Relaxed structures from a DFT study of gaseous Sn(tBu); name: (tert-butyl)tin

They can include metastable forms and fragments. An ion may have rearranged or come apart. Learned potentials proposed many of the starting structures.

The neutral form of Sn(tBu) (4 C, 9 H and 1 Sn atoms, doublet), relaxed in ωB97X-D3(BJ):
14
pbc="F F F"
Sn -0.937 -0.8 2.229
C 0.136 -1.31 -0.646
C -0.085 -0.138 0.314
C 1.215 0.646 0.51
C -1.185 0.787 -0.225
H -0.791 -1.885 -0.811
H 0.486 -0.951 -1.634
H 0.898 -2.012 -0.267
H 1.078 1.502 1.191
H 1.586 1.042 -0.456
H 2.015 0.013 0.93
H -1.375 1.643 0.448
H -2.141 0.253 -0.375
H -0.899 1.211 -1.208

The cation of Sn(tBu) (4 C, 9 H and 1 Sn atoms, charge +1, singlet), relaxed in ωB97X-D3(BJ):
14
pbc="F F F"
Sn -0.725 -0.226 2.242
C 0.138 -1.395 -0.697
C -0.084 -0.206 0.222
C 1.193 0.599 0.532
C -1.209 0.743 -0.234
H -0.787 -1.972 -0.844
H 0.475 -1.049 -1.69
H 0.909 -2.074 -0.304
H 1.086 1.311 1.393
H 1.463 1.26 -0.31
H 2.051 -0.054 0.756
H -1.539 1.47 0.555
H -2.104 0.195 -0.566
H -0.87 1.398 -1.055

The anion of Sn(tBu) (4 C, 9 H and 1 Sn atoms, charge -1, triplet), relaxed in ωB97X-D3(BJ):
14
pbc="F F F"
Sn -0.83 -0.896 2.341
C 0.103 -1.301 -0.628
C -0.115 -0.124 0.325
C 1.201 0.633 0.502
C -1.165 0.817 -0.267
H -0.828 -1.874 -0.782
H 0.455 -0.957 -1.629
H 0.856 -2.005 -0.234
H 1.084 1.493 1.186
H 1.581 1.027 -0.47
H 1.986 -0.015 0.929
H -1.351 1.682 0.394
H -2.133 0.305 -0.41
H -0.846 1.215 -1.258
